Relaxed surfaces of Ga5As3S3 (Cm)

Miller indices refer to the conventional cell with roughly a = 6.7 Å, b = 11.5 Å, c = 6.7 Å, beta = 109.5°. A slab's termination, or an adsorbate's site, needn't be the most stable one. Unless it was free, the lattice is the bulk crystal's, which may come from another functional.

A (010) slab (6 As, 10 Ga and 6 S atoms), relaxed in r2SCAN+rVV10:
22
Lattice="6.6482 0 0 -2.3211 6.3368 0 0 0 23.6193" pbc="T T F"
S 5.217 1.013 6.44
As 1.248 3.94 6.679
Ga -0.844 2.93 7.357
Ga 1.207 6.257 7.437
Ga 2.226 3.105 8.781
As 1.843 0.734 8.91
S 4.43 3.94 8.901
Ga 3.155 0.137 10.838
S 5.411 0.829 10.8
Ga 5.461 3.154 10.835
As 1.081 4.024 10.804
Ga 6.479 0.137 12.782
S 2.087 0.829 12.819
Ga 2.137 3.154 12.784
As 4.405 4.024 12.815
As 5.167 0.734 14.709
S 1.106 3.94 14.718
Ga -1.098 3.105 14.838
Ga -2.117 6.257 16.182
Ga 2.48 2.93 16.263
As 4.573 3.94 16.94
S 1.893 1.013 17.18

A (101) slab (18 As, 30 Ga and 18 S atoms), relaxed in r2SCAN+rVV10 with the first 22 atoms held:
66
Lattice="10.9819 0 0 0 11.5868 0 0 0 23.8476" pbc="T T F"
As 4.285 0 10.806
Ga 8.153 1.888 11.005
S 4.096 3.878 11.042
Ga 8.066 5.793 11.025
S 4.096 7.708 11.042
Ga 8.153 9.699 11.005
S 9.49 0 11.053
Ga 2.831 1.88 11.118
As 9.556 3.85 11.123
As 9.556 7.736 11.123
Ga 2.831 9.707 11.118
As 1.57 5.793 12.724
Ga 5.351 0 12.943
Ga 5.438 3.905 12.923
Ga 5.438 7.681 12.923
S 1.381 1.915 12.96
As 6.841 1.943 13.041
Ga 0.116 3.913 13.036
S 6.775 5.793 12.971
Ga 0.116 7.673 13.036
As 6.841 9.644 13.041
S 1.381 9.672 12.96
S 3.659 0 6.55
As 9.655 0 6.911
As 4.239 3.802 7.01
As 4.239 7.785 7.01
S 9.538 3.839 7.169
S 9.538 7.748 7.169
Ga 2.968 1.852 7.552
Ga 2.968 9.735 7.552
Ga 8.539 1.953 7.682
Ga 3.045 5.793 7.69
Ga 8.539 9.634 7.682
As 7.012 5.793 8.873
Ga 10.803 3.911 9.025
S 1.183 5.793 9.013
Ga 10.803 7.676 9.025
Ga 10.818 0 9.105
S 6.774 1.876 9.116
Ga 5.506 3.938 9.142
Ga 5.506 7.649 9.142
S 6.774 9.711 9.116
As 1.27 1.963 9.229
As 1.27 9.623 9.229
As 9.732 0 14.565
S 9.589 3.907 14.849
Ga 2.738 5.793 14.829
S 9.589 7.68 14.849
S 4.051 0 14.899
Ga 2.727 1.908 14.905
Ga 2.727 9.679 14.905
As 4.198 3.861 15.005
As 4.198 7.726 15.005
Ga 8.285 1.851 15.056
Ga 8.285 9.736 15.056
Ga 0.291 3.762 16.304
Ga 0.291 7.824 16.304
Ga 0.243 0 16.366
Ga 6.093 4.008 16.628
Ga 6.093 7.579 16.628
S 1.285 5.793 16.793
S 7.03 1.997 16.874
S 7.03 9.59 16.874
As 1.557 1.924 17.096
As 1.557 9.662 17.096
As 7.008 5.793 17.742

A (13-3) slab (18 As, 30 Ga and 18 S atoms), relaxed in r2SCAN+rVV10 with the first 22 atoms held:
66
Lattice="11.5004 0 0 -3.7162 10.9179 0 0 0 23.9122" pbc="T T F"
Ga 2.002 2.808 10.909
Ga -0.526 10.015 10.858
S 3.848 1.366 11.006
As 9.051 3.142 10.985
Ga 7.03 4.476 11.037
As 2.361 5.178 10.98
As 7.8 6.764 10.973
S 1.354 8.621 10.989
Ga 8.326 0.804 11.111
Ga 5.834 8.176 11.081
S 6.524 10.385 11.061
Ga 3.897 5.448 12.801
As 6.784 0.611 12.924
As 0.723 2.198 12.917
S 5.777 4.055 12.933
S 4.554 7.716 12.949
Ga 2.709 9.159 12.853
As -1.742 9.493 12.929
Ga 10.258 3.609 13.024
S -0.553 5.818 13.005
Ga 7.737 10.827 12.981
Ga 9.033 7.155 13.055
S 5.99 10.122 6.118
As 9.429 3.124 6.603
As 4.046 1.417 6.857
As 2.766 5.064 6.862
S 7.777 6.877 7.037
Ga 8.847 0.971 7.211
S 1.331 8.577 7.258
Ga 6.176 8.347 7.353
Ga 2.187 2.823 7.523
Ga -0.347 10.179 7.644
Ga 0.989 6.341 7.772
Ga 10.123 3.562 8.785
Ga 8.985 7.336 8.882
As 7.162 0.467 8.985
Ga 5.107 1.82 9.055
S 0.663 2.253 9.097
S 5.827 4.027 9.087
Ga 3.876 5.306 9.109
S -0.714 5.86 9.105
As 4.599 7.679 9.061
Ga 2.669 9.121 9.128
As -2.146 9.715 9.053
Ga 8.283 0.872 14.805
S 3.863 1.307 14.822
As 1.417 8.503 14.823
S 9.001 3.137 14.898
Ga 7.128 4.533 14.879
As 2.62 4.897 14.86
As 7.414 6.946 14.868
Ga -0.453 10.025 14.922
S 6.508 10.397 14.885
Ga 0.596 6.213 15.002
Ga 1.831 2.573 15.132
Ga -2.211 7.287 16.235
Ga 5.48 1.814 16.341
Ga 0.285 0.326 16.383
Ga 4.215 5.523 16.515
Ga 3.08 9.074 16.466
S -1.813 9.533 16.753
S -0.569 6.006 16.907
As 6.025 4.043 17.042
As 7.325 0.423 17.059
As 0.718 2.401 17.214
S 4.339 7.537 17.44

A (110) slab (6 As, 10 Ga and 6 S atoms), relaxed in r2SCAN+rVV10 with the first 9 atoms held:
22
Lattice="6.6793 0 0 -1.1551 6.6489 0 0 0 24.0798" pbc="T T F"
Ga 3.367 0.721 10.39
S 1.098 1.339 10.649
Ga 1.069 3.541 11.353
S 5.581 4.308 11.614
S 4.455 0.762 12.466
Ga 4.473 2.972 13.144
As 2.234 3.822 13.458
As 0.946 0.175 14.04
Ga 2.103 6.191 14.102
S 1.198 2.495 7.061
As 5.409 5.586 7.623
Ga 0.75 4.434 7.969
Ga 0.019 1.204 8.51
As 4.362 1.878 8.563
Ga 4.496 4.131 9.359
As 2.234 5 9.824
Ga 1.216 2.345 15.129
As 5.597 3.205 15.384
Ga 5.349 5.597 15.671
S 3.197 6.201 16.265
Ga 4.055 1.803 16.489
S 2.119 2.392 17.247
